Relaxed surfaces of CsCuHfSe3 (P21/m)

Miller indices refer to the conventional cell with roughly a = 9.3 Å, b = 3.9 Å, c = 10.3 Å, beta = 119.1°. A slab's termination, or an adsorbate's site, needn't be the most stable one. Unless it was free, the lattice is the bulk crystal's, which may come from another functional.

A (100) slab (4 Cs, 4 Cu, 4 Hf and 12 Se atoms), relaxed in r2SCAN+rVV10:
24
Lattice="3.8965 0 0 0 10.2926 0 0 0 32.0987" pbc="T T F"
Cs 2.922 5.479 8.512
Se 0.974 7.82 10.099
Se 2.922 0.715 10.617
Se 0.974 3.898 10.732
Hf 2.922 8.55 11.793
Cu 0.974 6.136 11.86
Hf 0.974 1.728 12.179
Cu 2.922 4.217 12.208
Se 2.922 6.442 13.327
Se 0.974 9.564 13.364
Se 2.922 2.478 13.886
Cs 0.974 4.791 15.797
Cs 2.922 9.994 16.301
Se 0.974 2.014 18.212
Se 2.922 5.22 18.734
Se 0.974 8.342 18.771
Cu 0.974 0.275 19.89
Hf 2.922 2.765 19.919
Cu 2.922 8.648 20.239
Hf 0.974 6.234 20.305
Se 2.922 0.594 21.366
Se 0.974 3.777 21.482
Se 2.922 6.965 21.999
Cs 0.974 9.306 23.587

A (100) slab with CO added as an adsorbate (1 C, 8 Cs, 8 Cu, 8 Hf, 1 O and 24 Se atoms), relaxed in r2SCAN+rVV10 with the first 24 atoms held:
50
Lattice="7.7931 0 0 0 10.2926 0 0 0 32.0987" pbc="T T F"
Cs 2.922 5.479 7.262
Cs 6.819 5.479 7.262
Se 0.974 7.82 8.849
Se 4.871 7.82 8.849
Se 2.922 0.715 9.367
Se 6.819 0.715 9.367
Se 0.974 3.898 9.482
Se 4.871 3.898 9.482
Hf 2.922 8.55 10.543
Hf 6.819 8.55 10.543
Cu 0.974 6.136 10.61
Cu 4.871 6.136 10.61
Hf 0.974 1.728 10.929
Hf 4.871 1.728 10.929
Cu 2.922 4.217 10.958
Cu 6.819 4.217 10.958
Se 2.922 6.442 12.077
Se 6.819 6.442 12.077
Se 0.974 9.564 12.114
Se 4.871 9.564 12.114
Se 2.922 2.478 12.636
Se 6.819 2.478 12.636
Cs 0.974 4.791 14.547
Cs 4.871 4.791 14.547
Cs 2.921 9.995 15.053
Cs 6.817 9.995 15.052
Se 0.971 2.015 16.961
Se 4.868 2.015 16.961
Se 2.92 5.229 17.482
Se 6.817 5.225 17.485
Se 0.972 8.353 17.528
Se 4.868 8.353 17.528
Cu 0.964 0.284 18.647
Cu 4.875 0.283 18.648
Hf 2.92 2.774 18.664
Hf 6.816 2.764 18.668
Cu 2.92 8.652 18.994
Cu 6.816 8.657 18.996
Hf 0.969 6.241 19.058
Hf 4.87 6.241 19.057
Se 2.919 0.603 20.115
Se 6.816 0.603 20.129
Se 0.971 3.781 20.227
Se 4.868 3.781 20.227
Se 2.92 6.964 20.75
Se 6.816 6.967 20.75
Cs 0.983 9.301 22.362
Cs 4.855 9.306 22.363
C 2.907 1.838 23.237
O 2.905 2.964 23.22
